Relaxed point defects in IrScO4 (P2/c)

Each is one defect in a periodic cell, named by the atoms that it adds and removes. Nearby atoms may have rearranged, and its site needn't be the most stable one. Unless it was free, the lattice is the bulk crystal's, which may come from another functional.

One O vacancy (Ir16O63Sc16, net moment 0.7 μB), relaxed in r2SCAN:
95
Lattice="8.9529 0 5.097 -8.6024 0 -15.6321 0 11.3317 0" pbc="T T T"
Sc -6.359 9.383 -14.338
O -5.167 6.269 -12.762
O -5.196 0.617 -12.706
O -5.381 3.492 -12.575
O -5.343 9.197 -12.545
Ir -4.187 4.847 -11.762
Sc -1.858 7.618 -11.79
Sc -6.433 7.623 -11.703
Ir -4.174 10.52 -11.735
Sc -6.281 1.955 -11.522
O -3.041 3.538 -10.987
O -3.01 9.213 -10.975
O -3.222 0.643 -10.789
O -3.236 6.303 -10.829
O -0.679 10.632 -10.255
O -0.692 5.057 -10.168
O -5.253 5.07 -10.111
O -5.233 10.746 -10.072
O -0.904 2.12 -9.996
O -0.862 7.804 -9.988
O -5.413 7.822 -9.92
O -5.374 2.206 -9.842
Ir 0.142 0.719 -9.256
Sc -1.974 3.718 -9.151
Ir 0.302 6.473 -9.187
Ir -4.235 0.81 -9.063
Ir -4.256 6.483 -9.133
Sc -1.996 9.332 -9.132
O 1.45 7.782 -8.424
O -3.097 2.123 -8.31
O 1.25 4.97 -8.269
O -3.103 7.775 -8.329
O 1.217 10.728 -8.266
O -3.311 5.016 -8.191
O -3.304 10.678 -8.13
O -0.769 0.625 -7.513
O -0.751 6.253 -7.53
O -0.902 3.483 -7.396
O -0.938 9.199 -7.364
Ir 0.24 4.826 -6.557
Ir 0.23 10.532 -6.555
Sc -2.037 1.96 -6.489
Sc -2.018 7.624 -6.514
O 1.397 3.508 -5.801
O 1.377 9.214 -5.797
O 1.183 0.666 -5.632
O 1.176 6.297 -5.606
O -0.83 5.055 -4.913
O -0.842 10.746 -4.911
O -1.036 2.173 -4.71
O -1.023 7.823 -4.722
Sc 2.443 9.38 -3.973
Ir 0.142 0.838 -3.927
Sc -2.126 3.74 -3.883
Sc 2.432 3.762 -3.922
Ir 0.137 6.489 -3.925
Sc -2.129 9.408 -3.892
O 1.288 7.791 -3.155
O 1.276 2.141 -3.144
O 1.07 5.029 -2.959
O 1.091 10.693 -3.008
O 3.635 6.269 -2.387
O -0.948 0.588 -2.305
O 3.625 0.615 -2.334
O -0.947 6.26 -2.287
O 3.45 9.184 -2.177
O -1.131 3.507 -2.075
O 3.438 3.522 -2.148
O -1.104 9.15 -2.134
Ir 4.634 4.866 -1.4
Ir 4.603 10.516 -1.353
Sc 2.311 1.954 -1.29
Ir 0.03 4.842 -1.279
Sc 2.358 7.612 -1.337
Ir 0.057 10.48 -1.34
O 5.774 3.562 -0.606
O 5.76 9.21 -0.602
O 1.174 3.537 -0.454
O 1.21 9.193 -0.537
O 0.932 0.633 -0.368
O 5.52 0.665 -0.41
O 5.577 6.331 -0.445
O 0.979 6.303 -0.347
O 3.552 5.139 0.221
O 3.51 10.745 0.276
O 3.369 7.848 0.451
O 3.214 2.157 0.56
Sc 2.379 3.912 1.232
Ir 4.545 6.527 1.246
Ir 4.48 0.836 1.276
O 5.632 2.154 2.021
O 5.676 7.819 2.035
O 5.452 5.034 2.176
O 5.448 10.708 2.2
Sc 6.691 1.945 3.806
